Relaxed structures from a DFT study of a Si dangling bond (backed by three Si) near the interface of SiO2 on Si(001)

They can include metastable forms and reference structures, such as a clean host or a free molecule. Learned potentials proposed many of the starting structures, and made any amorphous part.

A periodic cell (H11O172Si332, charge +1), relaxed in HSE06:
515
Lattice="12.1738 12.1738 0 -12.1738 12.1738 0 -0.3008 0.1299 29.8115" pbc="T T T"
O 0.972 8.325 0.027
O 0.971 20.459 0.045
O 5.974 6.08 0.122
Si 9.391 11.244 0.132
Si -2.801 11.261 0.12
O 5.98 18.253 0.133
O -8.354 13.543 0.246
O 3.849 13.526 0.226
Si 2.471 8.936 0.408
Si 2.462 21.117 0.421
O -1.733 10.121 0.505
Si 2.316 13.029 0.534
O -1.732 22.25 0.506
Si 4.484 5.554 0.641
Si -0.444 7.678 0.646
Si -5.04 10.566 0.649
Si 7.143 10.57 0.647
Si -9.909 13.096 0.56
Si 4.492 17.73 0.649
Si -0.454 19.838 0.643
Si -4.702 6.617 0.692
Si -6.879 14.086 0.714
Si 5.323 14.077 0.709
Si -4.721 18.813 0.677
Si -0.254 3.911 0.762
Si -2.595 3.284 0.922
Si -2.729 15.45 0.947
O -2.295 12.509 1.01
O 9.901 12.465 1.043
Si -0.343 15.983 1.17
Si -9.851 10.977 1.696
Si 2.353 10.953 1.706
Si 3.524 7.336 1.834
Si 3.537 19.52 1.839
Si -4.956 8.59 1.95
Si -1.255 9.437 1.935
Si -6.06 12.245 1.938
Si 6.14 12.248 1.948
Si 1.125 2.433 1.972
Si -0.066 5.875 2.002
Si 7.206 8.599 1.951
Si 1.253 14.552 1.994
Si -1.255 21.596 1.953
Si -3.743 4.97 2.055
Si -7.355 15.91 2.072
Si 4.854 15.906 2.067
Si -3.787 17.181 2.071
Si -0.056 18.069 2.089
Si -2.54 13.554 2.237
Si 9.678 13.565 2.236
Si 0.528 10.42 3.17
Si -7.999 11.557 3.16
Si 4.199 11.557 3.163
Si 0.528 22.588 3.184
Si 2.924 3.146 3.329
Si 1.77 6.648 3.271
Si -6.834 8.015 3.257
Si 5.327 8.012 3.25
Si -3.122 9.094 3.344
Si 9.039 9.101 3.347
Si 1.808 18.842 3.309
Si -1.915 5.561 3.404
Si -0.609 14.017 3.445
Si 2.99 15.331 3.369
Si -5.549 16.46 3.431
Si 6.661 16.462 3.423
Si -1.955 17.74 3.434
Si -0.581 1.784 3.467
Si -4.388 12.851 3.462
Si 7.822 12.868 3.454
Si 1.134 8.556 4.557
Si -7.414 9.808 4.642
Si 4.762 9.802 4.646
Si -8.624 13.397 4.57
Si 3.578 13.385 4.587
Si 1.139 20.74 4.577
Si -1.288 3.682 4.704
Si 2.369 4.924 4.733
Si -6.171 6.181 4.651
Si 5.99 6.187 4.656
Si -3.724 10.957 4.684
Si 8.45 10.968 4.686
Si -0.022 12.131 4.71
Si -1.306 15.88 4.735
Si -0.045 24.283 4.738
Si -2.512 7.348 4.774
Si -4.969 14.66 4.802
Si 7.22 14.662 4.801
Si 2.381 17.101 4.755
Si -2.527 19.548 4.794
Si -0.642 7.979 6.028
Si 2.936 9.161 5.984
Si -5.574 10.372 6.025
Si 6.603 10.37 6.024
Si -1.9 11.582 6.038
Si -10.388 12.786 6.026
Si 1.794 12.799 6.024
Si -6.843 14.01 6.03
Si 5.355 14.013 6.04
Si -0.642 20.153 6.039
Si 2.946 21.34 5.997
Si -3.097 3.079 6.089
Si 0.527 4.311 6.055
Si 4.202 5.534 6.051
Si -4.365 6.74 6.068
Si 10.267 11.559 6.061
Si -3.117 15.249 6.102
Si 0.532 16.49 6.067
Si 4.221 17.711 6.06
Si -4.379 18.914 6.077
Si 1.146 2.459 7.371
Si -3.737 4.908 7.419
Si -0.068 6.141 7.396
Si 3.57 7.359 7.388
Si -4.964 8.563 7.416
Si 7.206 8.565 7.424
Si -1.281 9.773 7.412
Si -9.81 10.976 7.394
Si 2.358 10.971 7.383
Si -6.185 12.2 7.386
Si 5.996 12.196 7.39
Si -2.5 13.407 7.408
Si 9.675 13.408 7.405
Si 1.148 14.635 7.379
Si -7.396 15.854 7.387
Si 4.787 15.853 7.394
Si -3.745 17.085 7.427
Si -0.069 18.318 7.406
Si 3.576 19.534 7.393
Si -1.291 21.937 7.433
Si -0.675 1.863 8.746
Si 4.174 11.582 8.748
Si -4.35 12.815 8.738
Si 7.83 12.816 8.741
Si -0.676 14.037 8.749
Si -9.216 15.255 8.743
Si 2.963 15.258 8.745
Si -1.898 5.528 8.751
Si 1.755 6.73 8.752
Si -6.777 7.944 8.777
Si 5.388 7.943 8.775
Si -3.123 9.157 8.766
Si 0.534 10.403 8.761
Si -7.996 11.581 8.756
Si -5.576 16.45 8.764
Si 6.609 16.451 8.764
Si -1.901 17.7 8.757
Si 1.759 18.906 8.756
Si -3.128 21.321 8.781
Si 0.535 22.575 8.765
Si -1.274 3.698 10.105
Si 2.373 4.902 10.111
Si -2.532 7.314 10.129
Si 1.124 8.554 10.091
Si -7.386 9.772 10.119
Si 4.783 9.773 10.116
Si -3.736 11.002 10.1
Si 8.438 11.002 10.103
Si -12.247 12.235 10.119
Si -0.073 12.233 10.119
Si -8.61 13.426 10.095
Si 3.564 13.424 10.093
Si -4.939 14.637 10.114
Si 7.237 14.636 10.116
Si -1.275 15.871 10.109
Si 2.375 17.077 10.114
Si -6.188 18.27 10.135
Si 5.992 18.27 10.135
Si -2.536 19.482 10.139
Si 1.125 20.728 10.095
Si 2.947 9.143 11.439
Si -6.781 14.024 11.445
Si 5.394 14.025 11.444
Si 2.95 21.316 11.441
Si -3.108 3.108 11.464
Si 0.569 4.279 11.47
Si 4.168 5.497 11.518
Si -4.353 6.683 11.503
Si -0.694 7.932 11.453
Si -5.561 10.402 11.46
Si 6.609 10.402 11.457
Si -1.915 11.632 11.453
Si 10.261 11.632 11.455
Si -10.427 12.84 11.481
Si 1.747 12.84 11.48
Si -3.111 15.28 11.464
Si 0.57 16.453 11.471
Si 4.173 17.672 11.518
Si -4.359 18.852 11.508
Si -0.694 20.104 11.456
Si -0.035 6.106 12.8
Si 3.53 7.35 12.846
Si -4.985 8.552 12.779
Si 7.186 8.552 12.777
Si -1.341 9.772 12.76
Si -9.843 10.965 12.762
Si 2.331 10.965 12.761
Si -6.176 12.229 12.824
Si 5.997 12.229 12.823
Si -2.495 13.475 12.818
Si 9.68 13.476 12.818
Si -7.369 15.815 12.846
Si 4.806 15.815 12.845
Si -0.034 18.279 12.803
Si 3.531 19.524 12.847
Si -1.341 21.946 12.761
Si 1.186 2.487 12.889
Si -3.727 4.867 12.913
Si 1.186 14.661 12.889
Si -3.73 17.038 12.916
Si -3.185 9.204 14.107
Si 8.987 9.204 14.105
Si 0.5 10.326 14.081
Si -8.034 11.558 14.119
Si 4.14 11.558 14.118
Si 0.5 22.499 14.081
Si -0.678 1.905 14.205
Si -1.817 5.513 14.176
Si 1.735 6.698 14.239
Si -6.8 7.982 14.153
Si 5.372 7.982 14.152
Si -4.347 12.927 14.157
Si 7.828 12.928 14.155
Si -0.679 14.079 14.204
Si -1.818 17.686 14.176
Si 1.736 18.871 14.24
Si -9.125 15.189 14.284
Si 3.05 15.189 14.282
Si -5.599 16.398 14.276
Si 6.577 16.4 14.273
Si -2.456 7.407 15.416
Si -3.804 11.069 15.426
Si 8.37 11.07 15.424
Si -0.101 12.153 15.407
Si -2.457 19.581 15.414
Si -0.101 24.327 15.407
Si -6.199 6.167 15.477
Si 1.053 8.545 15.546
Si -7.401 9.788 15.529
Si 4.773 9.788 15.528
Si -6.2 18.341 15.477
Si 1.053 20.719 15.546
Si -1.251 3.715 15.627
Si 2.5 4.897 15.594
Si -8.585 13.274 15.618
Si 3.591 13.274 15.617
Si -1.252 15.888 15.627
Si 2.501 17.069 15.594
Si -5.031 14.566 15.746
Si 7.144 14.567 15.743
Si -4.232 6.598 16.634
Si -4.232 18.772 16.633
Si -1.891 11.434 16.711
Si 10.282 11.433 16.71
Si -9.339 9.353 16.803
Si 2.836 9.354 16.802
Si -5.736 10.928 16.758
Si 6.438 10.93 16.757
Si -10.399 12.273 16.795
Si 1.776 12.274 16.793
Si -3.288 3.561 16.875
Si 0.682 4.319 16.921
Si -0.923 8.458 16.868
Si -3.289 15.735 16.875
Si 0.682 16.492 16.921
Si -0.924 20.631 16.867
Si 4.306 5.575 17.002
Si -6.644 13.214 16.994
Si 5.531 13.217 16.992
Si 4.306 17.747 17.002
O -3.882 5.071 17.103
O -3.88 17.246 17.104
O -1.434 9.954 17.233
O -1.435 22.126 17.232
O -9.848 10.819 17.302
O 2.327 10.82 17.301
O 0.396 5.766 17.605
O 0.4 17.941 17.602
H -7.38 16.521 17.696
H 4.795 16.519 17.695
O -4.327 7.633 17.89
H -2.134 12.314 17.883
H 10.039 12.314 17.882
O -4.326 19.809 17.886
O 3.085 8.422 18.139
O 6.877 10.159 18.149
O 3.081 20.592 18.138
O 1.053 3.335 18.168
O -5.299 10.156 18.151
O -10.911 12.93 18.191
O 1.266 12.932 18.19
O 1.049 15.509 18.17
O -2.955 3.113 18.414
O -0.835 7.835 18.373
O -2.955 15.287 18.414
O -0.834 20.008 18.372
Si 4.153 7.301 18.641
Si 4.148 19.471 18.642
Si -0.474 6.342 18.834
Si -5.147 8.679 18.797
Si 7.032 8.682 18.795
Si -0.469 18.516 18.833
O -6.632 8.067 18.948
O 5.547 8.07 18.949
Si 1.582 2.083 19.036
O -1.812 5.467 18.984
Si 1.583 14.258 19.035
O -1.804 17.638 18.983
Si -7.576 13.498 19.208
Si 4.598 13.502 19.206
O -8.982 14.348 19.233
O 3.193 14.353 19.232
Si -2.513 4.149 19.588
Si -2.51 16.322 19.588
O -7.865 12.009 19.82
O 4.306 12.013 19.814
O 3.724 6.72 20.119
O 3.721 18.891 20.12
O 0.398 6.336 20.171
O -4.346 8.828 20.187
O 7.84 8.832 20.182
O -6.553 14.28 20.189
O 5.622 14.28 20.192
O 0.406 18.511 20.169
O 0.775 1.976 20.435
O -3.777 4.635 20.438
O 0.776 14.146 20.434
O -3.771 16.815 20.437
O -1.423 3.406 20.479
O -1.422 15.574 20.479
H -10.052 10.999 20.626
H 2.119 10.999 20.614
O -6.098 17.905 20.795
O 6.071 17.902 20.798
H 2.402 7.959 21.066
O -3.466 11.143 21.132
O 8.716 11.146 21.136
Si -8.718 11.387 21.078
Si 3.453 11.384 21.068
O -1.591 13.038 21.134
O 10.583 13.046 21.141
O -4.18 13.635 21.089
O 7.992 13.635 21.1
H 2.405 20.131 21.078
Si -0.645 2.195 21.174
Si -0.645 14.362 21.171
Si 4.704 6.354 21.379
Si 4.7 18.528 21.381
Si -4.911 4.919 21.524
Si -4.06 9.693 21.522
Si 8.119 9.696 21.519
Si -5.63 14.194 21.512
Si 6.541 14.193 21.518
Si -4.908 17.094 21.522
Si 0.534 6.958 21.649
Si 0.532 19.13 21.649
O 1.707 8.059 21.721
O -7.968 10.104 21.714
O 4.206 10.096 21.689
Si -3.068 12.608 21.653
Si 9.109 12.612 21.662
O 1.71 20.224 21.735
O -0.855 19.838 22.045
O -0.852 7.662 22.059
O -5.458 15.688 22.101
O 6.711 15.688 22.107
O -7.133 7.693 22.205
O 5.044 7.692 22.205
O -8.826 12.529 22.224
O 3.345 12.514 22.225
O 4.003 5.228 22.296
O -5.456 9.798 22.316
O 6.718 9.802 22.301
O 3.999 17.407 22.303
O -2.985 9.023 22.5
O -2.986 21.199 22.503
O 0.793 5.699 22.629
Si -6.941 9.246 22.601
Si 5.233 9.249 22.587
O -6.317 13.256 22.648
O 0.776 17.871 22.633
O -0.404 2.656 22.705
O 5.85 13.255 22.652
O -0.408 14.819 22.704
O -4.406 5.819 22.771
O -4.406 17.992 22.773
O -2.212 4.567 23.212
Si -1.794 8.235 23.218
Si -7.839 13.313 23.224
Si 4.326 13.313 23.22
O -8.278 14.86 23.189
O 3.883 14.858 23.166
O -2.208 16.741 23.196
Si -1.791 20.409 23.211
O -3.141 12.699 23.269
O 9.039 12.702 23.279
Si 3.877 4.239 23.569
Si 3.867 16.406 23.565
Si -1.169 3.511 23.844
Si -1.176 15.68 23.836
Si -3.228 5.644 23.862
Si -3.22 17.816 23.855
O -2.449 7.034 24.092
O -2.441 19.206 24.086
Si 1.081 5.318 24.16
O -0.914 9.149 24.23
O -7.179 9.4 24.204
O 4.995 9.423 24.187
Si 1.071 17.483 24.161
O -0.901 21.316 24.222
O 2.463 4.521 24.277
O 2.45 16.682 24.27
O -0.883 12.417 24.488
O 11.308 12.413 24.474
Si -2.333 13.111 24.593
Si 9.859 13.108 24.599
O -0.081 4.33 24.712
O -7.928 12.631 24.698
O 4.227 12.65 24.703
O -2.079 14.697 24.742
O -0.091 16.492 24.714
O -7.129 16.71 24.656
O 5.027 16.687 24.665
O -2.061 2.519 24.752
O 1.147 6.673 25.022
O -10.472 11.995 24.975
O 1.682 12.012 24.989
O 1.139 18.829 25.034
O 4.794 7.065 25.169
O 4.786 19.213 25.184
O -3.791 5.118 25.274
O -3.767 17.285 25.272
Si -6.748 8.492 25.476
Si 5.43 8.519 25.461
O -5.125 8.482 25.645
O 7.053 8.504 25.629
Si -11.947 12.15 25.618
Si 0.206 12.155 25.633
Si -1.004 9.367 25.838
Si -9.086 12.276 25.773
Si 3.071 12.299 25.778
Si -0.994 21.542 25.829
Si 4.945 5.617 25.854
O -3.123 12.632 25.897
O 9.083 12.619 25.907
Si 4.927 17.762 25.868
O -2.591 9.406 26.122
O -2.583 21.588 26.104
O -0.257 10.741 26.306
O -0.241 22.911 26.295
Si 1.126 7.376 26.469
O 2.257 8.532 26.509
Si 1.117 19.539 26.477
O 2.256 20.684 26.517
O 0.321 1.298 26.59
O -0.304 8.128 26.63
Si -4.106 9.259 26.642
Si 8.08 9.263 26.63
O 0.294 13.475 26.613
O -0.309 20.3 26.632
Si -4.428 5.067 26.747
O -8.876 11.002 26.741
O 2.889 13.593 26.749
Si -4.424 17.238 26.735
O -5.889 17.905 26.737
O 3.692 5.216 26.77
O -4.71 10.751 26.83
O 7.482 10.752 26.844
O 3.286 11.03 26.752
O -9.261 13.561 26.752
O 3.661 17.357 26.773
O 6.261 17.868 26.759
O -7.369 8.98 26.895
O 4.807 9.012 26.876
Si -3.891 12.095 27.187
Si 8.31 12.093 27.2
O -4.721 15.718 27.181
O 7.489 15.717 27.201
Si -8.864 9.477 27.264
Si 3.311 9.498 27.257
Si -10.613 14.095 27.472
Si 1.537 14.097 27.488
O 1.752 3.543 27.629
O 1.403 6.204 27.574
O 1.381 18.37 27.592
O 1.696 15.719 27.699
Si 2.485 4.998 27.807
O -3.462 5.887 27.763
O -4.894 13.206 27.777
O 7.306 13.205 27.781
Si 2.466 17.168 27.828
O -3.453 18.027 27.774
O -3.985 20.632 28.028
O -4.009 8.48 28.053
O -2.847 11.737 28.37
O 9.35 11.723 28.382
Si -4.9 14.69 28.4
Si 7.314 14.686 28.419
Si -3.439 7.153 28.802
O 3.012 9.389 28.849
Si -3.44 19.309 28.792
O -9.178 9.38 28.854
O -10.896 13.392 28.906
O 1.281 13.36 28.914
H -0.158 4.274 29.164
H -6.127 10.484 29.218
H 6.051 10.487 29.219
O 3.164 5.165 29.273
O -1.913 7.421 29.344
O -6.277 14.772 29.259
O 5.92 14.767 29.259
O 3.157 17.347 29.287
O -1.91 19.553 29.349
O -3.625 15.012 29.351
O 8.578 14.98 29.373
